Relaxed structures from a DFT study of an adlayer of CH3O on Si-terminated Mo3Si(110)

They can include metastable forms and reference structures, such as a clean host or a free molecule. Learned potentials proposed many of the starting structures, and made any amorphous part.

A slab (CH3Mo48OSi24), relaxed in rev-vdW-DF2 with the first 32 atoms held:
77
Lattice="11.9807 0 0 -3.9936 11.2955 0 0 0 25" pbc="T T F"
Si 5.99 0 6
Si 9.984 1.412 6
Si 1.997 2.824 6
Si 5.99 4.236 6
Si -1.997 5.648 6
Si 1.997 7.06 6
Si 5.99 8.472 6
Si -1.997 9.884 6
Mo 0.499 0.706 6.865
Mo 3.494 0.706 6.865
Mo -0.499 3.53 6.865
Mo 8.486 3.53 6.865
Mo 4.493 6.354 6.865
Mo 7.488 6.354 6.865
Mo 0.499 9.178 6.865
Mo 3.494 9.178 6.865
Mo 7.987 0.706 7.729
Mo 5.99 2.118 7.729
Mo 3.994 3.53 7.729
Mo 1.997 4.942 7.729
Mo 0 6.354 7.729
Mo -1.997 7.766 7.729
Mo 7.987 9.178 7.729
Mo 5.99 10.589 7.729
Mo 1.498 2.118 8.594
Mo 10.483 2.118 8.594
Mo 6.489 4.942 8.594
Mo 9.485 4.942 8.594
Mo 2.496 7.766 8.594
Mo 5.491 7.766 8.594
Mo -1.498 10.589 8.594
Mo 1.498 10.589 8.594
Si 0.01 0.015 9.432
Si 3.989 1.404 9.435
Si 7.997 2.842 9.447
Si -0.012 4.225 9.441
Si 3.996 5.655 9.444
Si 7.987 7.045 9.433
Si 0.007 8.481 9.434
Si 3.986 9.869 9.435
Mo 9.426 0.625 10.316
Mo 6.556 0.788 10.309
Mo 5.431 3.463 10.342
Mo 2.541 3.619 10.316
Mo 1.45 6.264 10.327
Mo -1.438 6.435 10.321
Mo -2.556 9.09 10.319
Mo 6.552 9.271 10.312
Mo 6.008 6.373 11.115
Mo 1.987 0.697 11.155
Mo 0 2.113 11.16
Mo 9.983 3.527 11.17
Mo 7.988 4.949 11.184
Mo 4.002 7.768 11.156
Mo 1.997 9.174 11.16
Mo -0.004 10.577 11.153
Mo 4.414 1.995 12.029
Mo 7.519 2.171 12.125
Mo 0.46 4.862 12.113
Mo 3.561 5.063 12.107
Mo 8.444 7.702 12.11
Mo -0.446 7.832 12.102
Mo 4.45 10.527 12.099
Mo 7.532 10.654 12.104
Si 6.035 0.058 12.68
Si 9.935 1.349 12.69
Si 2.058 2.89 12.694
Si 6.001 4.165 12.729
Si -1.935 5.712 12.694
Si 1.956 6.997 12.7
Si 6.04 8.531 12.675
Si -2.043 9.815 12.689
O 4.928 4.722 13.991
H 5.631 6.607 14.597
C 5.222 5.678 15.027
H 4.282 5.895 15.551
H 5.951 5.24 15.725

A slab (CH3Mo48OSi24), relaxed in rev-vdW-DF2 with the first 32 atoms held:
77
Lattice="11.9807 0 0 -3.9936 11.2955 0 0 0 25" pbc="T T F"
Si 5.99 0 6
Si 9.984 1.412 6
Si 1.997 2.824 6
Si 5.99 4.236 6
Si -1.997 5.648 6
Si 1.997 7.06 6
Si 5.99 8.472 6
Si -1.997 9.884 6
Mo 0.499 0.706 6.865
Mo 3.494 0.706 6.865
Mo -0.499 3.53 6.865
Mo 8.486 3.53 6.865
Mo 4.493 6.354 6.865
Mo 7.488 6.354 6.865
Mo 0.499 9.178 6.865
Mo 3.494 9.178 6.865
Mo 7.987 0.706 7.729
Mo 5.99 2.118 7.729
Mo 3.994 3.53 7.729
Mo 1.997 4.942 7.729
Mo 0 6.354 7.729
Mo -1.997 7.766 7.729
Mo 7.987 9.178 7.729
Mo 5.99 10.589 7.729
Mo 1.498 2.118 8.594
Mo 10.483 2.118 8.594
Mo 6.489 4.942 8.594
Mo 9.485 4.942 8.594
Mo 2.496 7.766 8.594
Mo 5.491 7.766 8.594
Mo -1.498 10.589 8.594
Mo 1.498 10.589 8.594
Si 0.01 0.013 9.437
Si 3.989 1.406 9.45
Si 8 2.835 9.436
Si -0.013 4.223 9.438
Si 4 5.663 9.436
Si 7.978 7.047 9.439
Si 0.009 8.485 9.437
Si 3.985 9.867 9.438
Mo 9.428 0.618 10.317
Mo 6.551 0.784 10.308
Mo 5.444 3.464 10.332
Mo 2.549 3.614 10.308
Mo 1.433 6.271 10.317
Mo -1.439 6.439 10.317
Mo -2.556 9.093 10.321
Mo 6.55 9.261 10.317
Mo 1.994 0.704 11.163
Mo 0.001 2.119 11.163
Mo 9.979 3.529 11.162
Mo 7.977 4.941 11.157
Mo 5.993 6.343 11.157
Mo 3.994 7.761 11.162
Mo 1.997 9.178 11.163
Mo -0.001 10.586 11.163
Mo 4.464 2.078 12.072
Mo 7.528 2.185 12.076
Mo 0.452 4.873 12.105
Mo 3.545 5.002 12.076
Mo 8.44 7.7 12.107
Mo -0.456 7.825 12.108
Mo 4.444 10.522 12.105
Mo 7.529 10.65 12.108
Si 6.035 0.075 12.686
Si 9.934 1.348 12.683
Si 2.053 2.891 12.686
Si -1.953 5.706 12.683
Si 1.954 6.991 12.683
Si 6.031 8.532 12.683
Si -2.043 9.818 12.692
Si 5.973 4.211 12.837
O 6.121 4.421 14.492
H 7.946 5.34 14.935
H 6.529 6.434 14.885
C 6.87 5.423 15.171
H 6.722 5.281 16.25

A slab (CH3Mo48OSi24), relaxed in rev-vdW-DF2 with the first 32 atoms held:
77
Lattice="11.9807 0 0 -3.9936 11.2955 0 0 0 25" pbc="T T F"
Si 5.99 0 6
Si 9.984 1.412 6
Si 1.997 2.824 6
Si 5.99 4.236 6
Si -1.997 5.648 6
Si 1.997 7.06 6
Si 5.99 8.472 6
Si -1.997 9.884 6
Mo 0.499 0.706 6.865
Mo 3.494 0.706 6.865
Mo -0.499 3.53 6.865
Mo 8.486 3.53 6.865
Mo 4.493 6.354 6.865
Mo 7.488 6.354 6.865
Mo 0.499 9.178 6.865
Mo 3.494 9.178 6.865
Mo 7.987 0.706 7.729
Mo 5.99 2.118 7.729
Mo 3.994 3.53 7.729
Mo 1.997 4.942 7.729
Mo 0 6.354 7.729
Mo -1.997 7.766 7.729
Mo 7.987 9.178 7.729
Mo 5.99 10.589 7.729
Mo 1.498 2.118 8.594
Mo 10.483 2.118 8.594
Mo 6.489 4.942 8.594
Mo 9.485 4.942 8.594
Mo 2.496 7.766 8.594
Mo 5.491 7.766 8.594
Mo -1.498 10.589 8.594
Mo 1.498 10.589 8.594
Si 0.009 0.014 9.434
Si 3.989 1.402 9.432
Si 7.996 2.841 9.447
Si -0.012 4.223 9.442
Si 3.996 5.654 9.444
Si 7.986 7.047 9.431
Si 0.007 8.481 9.434
Si 3.986 9.869 9.435
Mo 9.426 0.624 10.317
Mo 6.558 0.788 10.311
Mo 5.431 3.46 10.34
Mo 2.542 3.618 10.317
Mo 1.448 6.264 10.325
Mo -1.438 6.435 10.321
Mo -2.557 9.091 10.32
Mo 6.551 9.268 10.316
Mo 6.007 6.37 11.117
Mo 1.986 0.697 11.155
Mo 0 2.112 11.164
Mo 9.982 3.525 11.17
Mo 7.991 4.949 11.177
Mo 4.002 7.768 11.156
Mo 1.997 9.173 11.159
Mo -0.004 10.577 11.153
Mo 4.416 1.991 12.024
Mo 7.515 2.174 12.13
Mo 0.46 4.864 12.114
Mo 3.57 5.068 12.103
Mo 8.442 7.7 12.11
Mo -0.448 7.832 12.102
Mo 4.45 10.525 12.1
Mo 7.53 10.651 12.107
Si 6.035 0.056 12.681
Si 9.932 1.349 12.692
Si 2.065 2.895 12.694
Si 6.004 4.183 12.726
Si -1.936 5.711 12.692
Si 1.955 6.996 12.698
Si 6.037 8.524 12.683
Si -2.045 9.815 12.689
O 4.991 4.883 13.97
H 4.293 3.2 15.021
C 4.649 4.228 15.207
H 3.848 4.812 15.678
H 5.535 4.204 15.859

A slab (CH3Mo48OSi24), relaxed in rev-vdW-DF2 with the first 32 atoms held:
77
Lattice="11.9807 0 0 -3.9936 11.2955 0 0 0 25" pbc="T T F"
Si 5.99 0 6
Si 9.984 1.412 6
Si 1.997 2.824 6
Si 5.99 4.236 6
Si -1.997 5.648 6
Si 1.997 7.06 6
Si 5.99 8.472 6
Si -1.997 9.884 6
Mo 0.499 0.706 6.865
Mo 3.494 0.706 6.865
Mo -0.499 3.53 6.865
Mo 8.486 3.53 6.865
Mo 4.493 6.354 6.865
Mo 7.488 6.354 6.865
Mo 0.499 9.178 6.865
Mo 3.494 9.178 6.865
Mo 7.987 0.706 7.729
Mo 5.99 2.118 7.729
Mo 3.994 3.53 7.729
Mo 1.997 4.942 7.729
Mo 0 6.354 7.729
Mo -1.997 7.766 7.729
Mo 7.987 9.178 7.729
Mo 5.99 10.589 7.729
Mo 1.498 2.118 8.594
Mo 10.483 2.118 8.594
Mo 6.489 4.942 8.594
Mo 9.485 4.942 8.594
Mo 2.496 7.766 8.594
Mo 5.491 7.766 8.594
Mo -1.498 10.589 8.594
Mo 1.498 10.589 8.594
Si 0.009 0.019 9.447
Si 3.982 1.401 9.441
Si 7.99 2.831 9.444
Si 0 4.221 9.433
Si 4.001 5.657 9.434
Si 7.98 7.046 9.434
Si 0.01 8.486 9.432
Si 3.989 9.876 9.435
Mo 9.424 0.64 10.342
Mo 6.534 0.795 10.316
Mo 5.443 3.441 10.327
Mo 2.555 3.611 10.321
Mo 1.437 6.267 10.319
Mo -1.435 6.447 10.313
Mo -2.555 9.097 10.316
Mo 6.556 9.26 10.31
Mo 10.001 3.549 11.115
Mo 1.995 0.703 11.17
Mo 0.001 2.125 11.184
Mo 7.995 4.944 11.156
Mo 5.991 6.35 11.161
Mo 3.99 7.753 11.153
Mo 1.987 9.169 11.155
Mo 0 10.585 11.16
Mo 4.415 10.467 12.029
Mo 4.454 2.038 12.113
Mo 7.553 2.238 12.106
Mo 0.457 4.878 12.11
Mo 3.547 5.008 12.102
Mo 8.443 7.703 12.099
Mo -0.455 7.83 12.104
Mo 7.519 10.643 12.125
Si 6.051 0.066 12.694
Si 9.994 1.342 12.73
Si 2.058 2.888 12.694
Si 5.949 4.173 12.7
Si -1.948 5.707 12.675
Si 1.95 6.991 12.689
Si 6.035 8.53 12.68
Si -2.046 9.82 12.69
O 8.921 1.898 13.992
H 9.615 3.788 14.592
C 9.214 2.855 15.026
H 8.276 3.067 15.555
H 9.951 2.424 15.72

A slab (CH3Mo48OSi24), relaxed in rev-vdW-DF2 with the first 32 atoms held:
77
Lattice="11.9807 0 0 -3.9936 11.2955 0 0 0 25" pbc="T T F"
Si 5.99 0 6
Si 9.984 1.412 6
Si 1.997 2.824 6
Si 5.99 4.236 6
Si -1.997 5.648 6
Si 1.997 7.06 6
Si 5.99 8.472 6
Si -1.997 9.884 6
Mo 0.499 0.706 6.865
Mo 3.494 0.706 6.865
Mo -0.499 3.53 6.865
Mo 8.486 3.53 6.865
Mo 4.493 6.354 6.865
Mo 7.488 6.354 6.865
Mo 0.499 9.178 6.865
Mo 3.494 9.178 6.865
Mo 7.987 0.706 7.729
Mo 5.99 2.118 7.729
Mo 3.994 3.53 7.729
Mo 1.997 4.942 7.729
Mo 0 6.354 7.729
Mo -1.997 7.766 7.729
Mo 7.987 9.178 7.729
Mo 5.99 10.589 7.729
Mo 1.498 2.118 8.594
Mo 10.483 2.118 8.594
Mo 6.489 4.942 8.594
Mo 9.485 4.942 8.594
Mo 2.496 7.766 8.594
Mo 5.491 7.766 8.594
Mo -1.498 10.589 8.594
Mo 1.498 10.589 8.594
Si 0.008 0.014 9.437
Si 3.985 1.395 9.438
Si 7.997 2.836 9.437
Si -0.004 4.23 9.45
Si 4.006 5.659 9.436
Si 7.974 7.047 9.438
Si 0.006 8.487 9.436
Si 3.985 9.871 9.439
Mo 9.425 0.621 10.321
Mo 6.55 0.79 10.317
Mo 5.435 3.442 10.317
Mo 2.558 3.608 10.308
Mo 1.451 6.288 10.332
Mo -1.444 6.438 10.307
Mo -2.56 9.095 10.317
Mo 6.548 9.263 10.317
Mo 1.997 0.707 11.163
Mo -0.001 2.114 11.163
Mo 9.98 3.528 11.163
Mo 7.987 4.942 11.163
Mo 5.986 6.352 11.162
Mo 3.983 7.765 11.157
Mo 1.999 9.167 11.157
Mo 0 10.585 11.162
Mo 4.444 2.05 12.104
Mo 7.529 2.178 12.108
Mo 0.471 4.901 12.072
Mo 3.534 5.01 12.077
Mo 8.439 7.697 12.104
Mo -0.449 7.825 12.075
Mo 4.447 10.524 12.107
Mo 7.531 10.649 12.108
Si 6.031 0.061 12.683
Si 9.938 1.346 12.692
Si 2.041 2.899 12.686
Si 5.94 4.172 12.683
Si -1.941 5.715 12.685
Si 6.034 8.53 12.683
Si -2.04 9.815 12.683
Si 1.979 7.035 12.837
O 2.129 7.242 14.493
H 3.863 8.348 14.875
H 2.329 9.27 14.955
C 2.8 8.295 15.174
H 2.736 8.094 16.252

A slab (C4H12Mo48O4Si24), relaxed in rev-vdW-DF2 with the first 32 atoms held:
92
Lattice="11.9807 0 0 -3.9936 11.2955 0 0 0 25" pbc="T T F"
Si 5.99 0 6
Si 9.984 1.412 6
Si 1.997 2.824 6
Si 5.99 4.236 6
Si -1.997 5.648 6
Si 1.997 7.06 6
Si 5.99 8.472 6
Si -1.997 9.884 6
Mo 0.499 0.706 6.865
Mo 3.494 0.706 6.865
Mo -0.499 3.53 6.865
Mo 8.486 3.53 6.865
Mo 4.493 6.354 6.865
Mo 7.488 6.354 6.865
Mo 0.499 9.178 6.865
Mo 3.494 9.178 6.865
Mo 7.987 0.706 7.729
Mo 5.99 2.118 7.729
Mo 3.994 3.53 7.729
Mo 1.997 4.942 7.729
Mo 0 6.354 7.729
Mo -1.997 7.766 7.729
Mo 7.987 9.178 7.729
Mo 5.99 10.589 7.729
Mo 1.498 2.118 8.594
Mo 10.483 2.118 8.594
Mo 6.489 4.942 8.594
Mo 9.485 4.942 8.594
Mo 2.496 7.766 8.594
Mo 5.491 7.766 8.594
Mo -1.498 10.589 8.594
Mo 1.498 10.589 8.594
Si -0.002 0.017 9.435
Si 3.995 1.407 9.45
Si 0.002 4.219 9.435
Si 3.995 5.648 9.435
Si 7.989 7.05 9.416
Si -0.002 8.481 9.417
Si 3.992 9.884 9.435
Si 7.985 2.829 9.45
Mo 9.43 0.633 10.349
Mo 2.55 3.603 10.349
Mo 1.448 6.258 10.314
Mo -1.434 6.444 10.313
Mo -2.559 9.087 10.313
Mo 6.539 9.274 10.314
Mo 6.532 0.789 10.36
Mo 5.449 3.447 10.36
Mo 1.969 0.674 11.118
Mo 10.011 3.562 11.118
Mo 6.019 6.386 11.105
Mo 3.993 7.766 11.149
Mo 1.968 9.146 11.105
Mo 0 2.118 11.195
Mo 8.01 4.974 11.158
Mo -0.023 10.558 11.158
Mo 4.398 1.922 12.092
Mo 7.583 2.314 12.093
Mo 0.468 4.874 12.124
Mo 3.588 5.117 12.061
Mo 8.444 7.702 12.102
Mo -0.457 7.83 12.102
Mo 4.399 10.414 12.061
Mo 7.519 10.657 12.124
Si 5.95 0.032 12.712
Si 9.997 1.351 12.711
Si 1.983 2.885 12.711
Si 6.031 4.205 12.713
Si -1.928 5.713 12.687
Si 1.945 7.004 12.692
Si 6.042 8.527 12.692
Si -2.066 9.818 12.687
O 8.849 1.867 13.938
O 3.131 2.369 13.938
O 4.847 4.705 13.915
O 3.137 10.827 13.917
H 2.507 0.487 14.626
H 9.488 3.745 14.625
H 5.42 6.593 14.624
H 2.543 8.945 14.627
C 2.88 1.452 15.013
C 9.1 2.786 15.012
C 5.049 5.624 14.999
C 2.926 9.91 15.001
H 3.832 1.296 15.54
H 8.145 2.955 15.53
H 4.078 5.765 15.495
H 3.895 9.758 15.497
H 2.137 1.888 15.698
H 9.832 2.344 15.705
H 5.777 5.198 15.707
H 2.203 10.345 15.709

A slab (C4H12Mo48O4Si24), relaxed in rev-vdW-DF2 with the first 32 atoms held:
92
Lattice="11.9807 0 0 -3.9936 11.2955 0 0 0 25" pbc="T T F"
Si 5.99 0 6
Si 9.984 1.412 6
Si 1.997 2.824 6
Si 5.99 4.236 6
Si -1.997 5.648 6
Si 1.997 7.06 6
Si 5.99 8.472 6
Si -1.997 9.884 6
Mo 0.499 0.706 6.865
Mo 3.494 0.706 6.865
Mo -0.499 3.53 6.865
Mo 8.486 3.53 6.865
Mo 4.493 6.354 6.865
Mo 7.488 6.354 6.865
Mo 0.499 9.178 6.865
Mo 3.494 9.178 6.865
Mo 7.987 0.706 7.729
Mo 5.99 2.118 7.729
Mo 3.994 3.53 7.729
Mo 1.997 4.942 7.729
Mo 0 6.354 7.729
Mo -1.997 7.766 7.729
Mo 7.987 9.178 7.729
Mo 5.99 10.589 7.729
Mo 1.498 2.118 8.594
Mo 10.483 2.118 8.594
Mo 6.489 4.942 8.594
Mo 9.485 4.942 8.594
Mo 2.496 7.766 8.594
Mo 5.491 7.766 8.594
Mo -1.498 10.589 8.594
Mo 1.498 10.589 8.594
Si -0.002 0.016 9.419
Si 3.997 1.401 9.447
Si 7.993 2.833 9.431
Si 0.012 4.238 9.439
Si 3.991 5.655 9.442
Si 7.981 7.061 9.441
Si 0.021 8.479 9.443
Si 3.984 9.882 9.423
Mo 9.416 0.622 10.32
Mo 6.535 0.799 10.326
Mo 5.437 3.454 10.327
Mo 2.575 3.583 10.342
Mo -1.457 6.438 10.287
Mo -2.532 9.107 10.337
Mo 6.555 9.27 10.304
Mo 1.463 6.303 10.42
Mo 1.981 0.677 11.114
Mo 9.967 3.517 11.146
Mo 4.022 7.815 11.112
Mo 2.021 9.2 11.144
Mo -0.009 2.085 11.154
Mo 7.986 4.941 11.156
Mo 6.001 6.371 11.151
Mo -0.017 10.584 11.166
Mo 0.381 4.753 11.995
Mo 3.62 5.079 12.03
Mo -0.483 7.889 12.048
Mo 4.419 1.99 12.113
Mo 7.526 2.194 12.11
Mo 8.465 7.724 12.077
Mo 4.443 10.522 12.112
Mo 7.548 10.65 12.076
Si 6.03 0.062 12.698
Si 9.923 1.335 12.684
Si 1.974 2.88 12.724
Si 5.936 4.171 12.704
Si -1.932 5.722 12.678
Si 6.058 8.552 12.671
Si 1.959 7.125 12.817
Si -2.015 9.874 12.865
O 2.956 6.233 13.94
O 3.022 2.213 13.969
O 0.796 7.793 13.959
H 4.771 7.088 14.541
O -1.932 10.043 14.532
H -0.094 11.044 14.698
H 3.768 3.896 14.971
H 0.235 6.05 14.994
C 3.785 6.827 14.956
C 3.358 2.896 15.188
C 0.348 7.135 15.159
C -0.918 10.653 15.32
H -0.627 7.562 15.429
H 3.309 7.736 15.352
H 4.119 2.297 15.706
H 2.457 2.987 15.815
H 3.91 6.089 15.762
H 2.637 0.187 15.895
H 1.076 7.317 15.965
H -0.512 9.908 16.023

A slab (C4H12Mo48O4Si24), relaxed in rev-vdW-DF2 with the first 32 atoms held:
92
Lattice="11.9807 0 0 -3.9936 11.2955 0 0 0 25" pbc="T T F"
Si 5.99 0 6
Si 9.984 1.412 6
Si 1.997 2.824 6
Si 5.99 4.236 6
Si -1.997 5.648 6
Si 1.997 7.06 6
Si 5.99 8.472 6
Si -1.997 9.884 6
Mo 0.499 0.706 6.865
Mo 3.494 0.706 6.865
Mo -0.499 3.53 6.865
Mo 8.486 3.53 6.865
Mo 4.493 6.354 6.865
Mo 7.488 6.354 6.865
Mo 0.499 9.178 6.865
Mo 3.494 9.178 6.865
Mo 7.987 0.706 7.729
Mo 5.99 2.118 7.729
Mo 3.994 3.53 7.729
Mo 1.997 4.942 7.729
Mo 0 6.354 7.729
Mo -1.997 7.766 7.729
Mo 7.987 9.178 7.729
Mo 5.99 10.589 7.729
Mo 1.498 2.118 8.594
Mo 10.483 2.118 8.594
Mo 6.489 4.942 8.594
Mo 9.485 4.942 8.594
Mo 2.496 7.766 8.594
Mo 5.491 7.766 8.594
Mo -1.498 10.589 8.594
Mo 1.498 10.589 8.594
Si 0.005 0.02 9.449
Si 3.99 1.393 9.448
Si 7.993 2.826 9.436
Si -0.001 4.222 9.422
Si 3.997 5.651 9.445
Si 7.983 7.056 9.443
Si 0.001 8.485 9.419
Si 3.988 9.883 9.436
Mo 5.445 3.444 10.313
Mo 2.545 3.589 10.333
Mo 1.439 6.262 10.301
Mo -1.437 6.443 10.3
Mo -2.544 9.114 10.333
Mo 6.536 9.264 10.312
Mo 9.426 0.624 10.356
Mo 6.546 0.789 10.356
Mo 10.015 3.563 11.106
Mo 1.966 9.147 11.104
Mo 1.997 0.708 11.177
Mo 0.025 2.133 11.168
Mo 7.99 4.945 11.157
Mo 5.99 6.354 11.159
Mo 3.992 7.764 11.155
Mo -0.025 10.576 11.165
Mo 4.452 2.054 12.107
Mo 7.593 2.306 12.068
Mo 0.459 4.876 12.072
Mo 3.523 4.977 12.067
Mo 8.451 7.724 12.062
Mo -0.448 7.832 12.061
Mo 4.388 10.404 12.069
Mo 7.53 10.655 12.106
Si 5.927 0.034 12.684
Si 10.042 1.378 12.683
Si 5.927 4.172 12.703
Si -1.944 5.725 12.671
Si 1.949 6.987 12.668
Si 6.052 8.537 12.703
Si 2.032 2.856 12.84
Si -2.019 9.87 12.825
O 8.867 1.849 13.901
O 3.102 10.856 13.901
O 1.762 2.769 14.497
O -1.583 9.939 14.462
H 9.502 3.708 14.641
H 2.494 8.986 14.634
H 0.303 1.278 14.702
C 9.087 2.751 15.001
C 2.868 9.957 15.001
C 1.195 1.684 15.222
H -2.674 8.282 15.151
H 1.925 0.868 15.335
H 8.115 2.926 15.481
C -2.328 9.278 15.483
H 3.826 9.815 15.518
H 9.785 2.287 15.714
H 2.128 10.405 15.68
H -3.212 9.873 15.772
H 0.896 2.06 16.212
H -1.672 9.156 16.357

A slab (C4H12Mo48O4Si24), relaxed in rev-vdW-DF2 with the first 32 atoms held:
92
Lattice="11.9807 0 0 -3.9936 11.2955 0 0 0 25" pbc="T T F"
Si 5.99 0 6
Si 9.984 1.412 6
Si 1.997 2.824 6
Si 5.99 4.236 6
Si -1.997 5.648 6
Si 1.997 7.06 6
Si 5.99 8.472 6
Si -1.997 9.884 6
Mo 0.499 0.706 6.865
Mo 3.494 0.706 6.865
Mo -0.499 3.53 6.865
Mo 8.486 3.53 6.865
Mo 4.493 6.354 6.865
Mo 7.488 6.354 6.865
Mo 0.499 9.178 6.865
Mo 3.494 9.178 6.865
Mo 7.987 0.706 7.729
Mo 5.99 2.118 7.729
Mo 3.994 3.53 7.729
Mo 1.997 4.942 7.729
Mo 0 6.354 7.729
Mo -1.997 7.766 7.729
Mo 7.987 9.178 7.729
Mo 5.99 10.589 7.729
Mo 1.498 2.118 8.594
Mo 10.483 2.118 8.594
Mo 6.489 4.942 8.594
Mo 9.485 4.942 8.594
Mo 2.496 7.766 8.594
Mo 5.491 7.766 8.594
Mo -1.498 10.589 8.594
Mo 1.498 10.589 8.594
Si -0.002 0.013 9.422
Si 3.996 1.402 9.435
Si 8 2.827 9.427
Si 0.004 4.239 9.444
Si 3.991 5.655 9.442
Si 7.977 7.058 9.438
Si 0.008 8.471 9.443
Si 3.993 9.882 9.416
Mo 9.424 0.62 10.323
Mo 6.542 0.803 10.325
Mo 5.429 3.45 10.32
Mo 2.572 3.582 10.337
Mo -1.474 6.441 10.335
Mo -2.55 9.095 10.319
Mo 6.569 9.26 10.321
Mo 1.463 6.302 10.41
Mo 1.981 0.687 11.107
Mo 7.972 4.921 11.113
Mo 5.999 6.362 11.15
Mo 4.018 7.812 11.119
Mo 2.034 9.211 11.125
Mo 0.007 10.6 11.147
Mo -0.009 2.088 11.159
Mo 9.958 3.516 11.167
Mo 0.38 4.762 11.992
Mo 3.623 5.066 12.034
Mo -0.421 7.937 12.025
Mo 4.418 1.98 12.103
Mo 7.526 2.19 12.116
Mo 8.396 7.667 12.116
Mo 4.443 10.517 12.108
Mo 7.552 10.657 12.111
Si 6.035 0.062 12.699
Si 9.922 1.325 12.694
Si 1.976 2.897 12.731
Si 5.939 4.161 12.694
Si -1.904 5.666 12.729
Si 6.048 8.543 12.687
Si -2.042 9.83 12.695
Si 1.996 7.086 12.813
O 3.014 2.156 13.944
O 0.858 7.831 13.925
O 2.966 6.182 13.965
O 9.174 6.522 13.984
H 4.67 7.289 14.486
H 7.599 5.263 14.572
H 3.878 3.725 15.03
C 8.365 5.926 15.011
H 0.201 6.151 15
C 3.828 6.754 14.959
C 0.365 7.235 15.136
C 3.364 2.765 15.198
H -0.592 7.719 15.378
H 4.222 5.933 15.575
H 7.877 6.741 15.563
H 3.263 7.458 15.589
H 4.038 2.074 15.723
H 9.008 5.343 15.689
H 2.452 2.929 15.792
H 1.087 7.406 15.948

A slab (C8H24Mo48O8Si24), relaxed in rev-vdW-DF2 with the first 32 atoms held:
112
Lattice="11.9807 0 0 -3.9936 11.2955 0 0 0 25" pbc="T T F"
Si 5.99 0 6
Si 9.984 1.412 6
Si 1.997 2.824 6
Si 5.99 4.236 6
Si -1.997 5.648 6
Si 1.997 7.06 6
Si 5.99 8.472 6
Si -1.997 9.884 6
Mo 0.499 0.706 6.865
Mo 3.494 0.706 6.865
Mo -0.499 3.53 6.865
Mo 8.486 3.53 6.865
Mo 4.493 6.354 6.865
Mo 7.488 6.354 6.865
Mo 0.499 9.178 6.865
Mo 3.494 9.178 6.865
Mo 7.987 0.706 7.729
Mo 5.99 2.118 7.729
Mo 3.994 3.53 7.729
Mo 1.997 4.942 7.729
Mo 0 6.354 7.729
Mo -1.997 7.766 7.729
Mo 7.987 9.178 7.729
Mo 5.99 10.589 7.729
Mo 1.498 2.118 8.594
Mo 10.483 2.118 8.594
Mo 6.489 4.942 8.594
Mo 9.485 4.942 8.594
Mo 2.496 7.766 8.594
Mo 5.491 7.766 8.594
Mo -1.498 10.589 8.594
Mo 1.498 10.589 8.594
Si 0.003 0.012 9.423
Si 3.97 1.412 9.443
Si 7.987 2.817 9.441
Si 0.025 4.233 9.444
Si 3.968 5.646 9.431
Si 7.991 7.065 9.441
Si 0.017 8.464 9.434
Si 4 9.883 9.402
Mo 9.418 0.64 10.325
Mo 6.512 0.783 10.319
Mo 5.445 3.457 10.302
Mo -1.461 6.425 10.331
Mo -2.53 9.116 10.331
Mo 6.574 9.254 10.297
Mo 2.553 3.592 10.434
Mo 1.436 6.283 10.432
Mo 1.974 0.666 11.137
Mo -0.017 2.074 11.144
Mo 9.986 3.536 11.13
Mo 7.986 4.923 11.109
Mo 6.004 6.354 11.14
Mo 4.016 7.795 11.097
Mo 2.021 9.214 11.109
Mo 0 10.593 11.164
Mo 3.706 5.146 12.037
Mo -0.428 7.948 12.001
Mo 4.401 10.459 11.98
Mo 4.476 1.958 12.052
Mo 7.509 2.183 12.074
Mo 0.3 4.748 12.065
Mo 8.412 7.699 12.068
Mo 7.529 10.661 12.086
Si 9.969 1.337 12.704
Si 5.969 4.146 12.694
Si -1.965 5.69 12.741
Si 6.047 8.554 12.668
Si 6.009 0.012 12.845
Si 2.051 2.724 12.783
Si 1.981 7.171 12.768
Si -2.012 9.848 12.836
O 3.216 2.069 13.942
O 1.18 3.79 13.892
O 2.89 6.118 13.874
O 0.845 7.85 13.928
O 8.851 1.773 14.003
O 9.149 6.622 13.988
O -2.221 9.995 14.5
O 1.867 11.099 14.522
H 9.42 3.682 14.641
H 7.483 5.499 14.601
H 4.372 7.41 14.603
H -0.168 2.397 14.681
C 3.715 6.593 14.95
C 8.999 2.744 15.042
C 0.396 3.296 14.987
H 4.033 3.681 14.999
C 8.244 6.188 15.01
H 2.843 9.322 15.013
C 3.758 2.625 15.147
H -0.357 10.8 15.053
H 0.5 6.209 15.19
C 0.371 7.303 15.166
H 3.845 10.803 15.152
H -0.309 4.084 15.284
H 4.34 5.758 15.295
H -0.697 7.547 15.263
C 2.829 10.39 15.291
H 4.657 2.043 15.399
H 7.75 7.086 15.409
H 8 2.941 15.457
C -1.367 10.623 15.452
H 2.188 0.291 15.762
H 9.657 2.348 15.833
H 1.054 3.046 15.832
H 8.808 5.686 15.814
H 3.077 6.949 15.773
H 3.025 2.538 15.963
H 0.932 7.765 15.996
H -1.3 9.971 16.339
H 2.551 10.479 16.354
